Hf2InP (P63/mmc)

Hf2InP was derived from Hf2InN (P63/mmc; itself a constructed crystal) by replacing N by P.

The geometry is from r2SCAN (VASP, 520 eV cutoff) under symmetry constraints. Single-point runs followed with the hybrid HSE06 (VASP). Values from PBEsol (VASP) and the machine-learned potential SevenNet-0 follow a separate relaxation.

Computing times, on virtual CPUs of a shared Intel Xeon server
Method | k-points | One run
r2SCAN (VASP) | 13×13×3 | 3.4 min on 2 CPUs
PBEsol (VASP) | 13×13×3 | 2.3 min on 1 CPU
mBEEF (VASP) | 13×13×3 | 3.1 min on 2 CPUs
TPSS (VASP) | 13×13×3 | 31 min on 1 CPU
HSE06 (VASP) | 10×10×2 | 20 min on 16 CPUs
HSE12 (VASP) | 10×10×2 | 20 min on 16 CPUs
SevenNet-0 | n/a | under 1 s on 1 CPU
One run is the wall time to compute the 8-atom cell from scratch, at fixed geometry with those k-points, plus any analysis of its bands, orbitals and charges, which differs between methods. HSE06 (VASP) takes its exact exchange from every second k-point along each axis. HSE12 (VASP) takes its exact exchange from every second k-point along each axis.

The formation energy's elemental references include orthorhombic P. HSE06 tends to make a metal's bands too wide and its moments too large, so a GGA is often nearer to measurement. The density of states is a broadened average over interpolated bands, and can be 20% or more from the value at the Fermi level itself.

Formation energy (eV/atom): r2SCAN gives −0.864, PBEsol gives −0.823, SevenNet-0 gives −0.826
Volume per atom (Å³): r2SCAN gives 20.48, PBEsol gives 20.05, SevenNet-0 gives 20.64
Bulk modulus (GPa): SevenNet-0 gives 127
Density of states at E_F (states/eV per atom): r2SCAN gives 0.28, HSE06 gives 0.22, PBEsol gives 0.29

It has no band gap in r2SCAN, and the states at the Fermi level are mainly Hf d. It has none in HSE06 or HSE12 either.

At 0 K, SevenNet-0 finds no imaginary vibration in a supercell of 32 atoms.

The crystal is hexagonal (P63/mmc). Its primitive cell in POSCAR format:
Hf2InP
1.0
3.5472 0 0
-1.7736 3.0719 0
0 0 15.035
P In Hf
2 2 4
Direct
0 0 0
0 0 0.5
0.3333 0.6667 0.25
0.6667 0.3333 0.75
0.3333 0.6667 0.5967
0.6667 0.3333 0.4033
0.6667 0.3333 0.0967
0.3333 0.6667 0.9033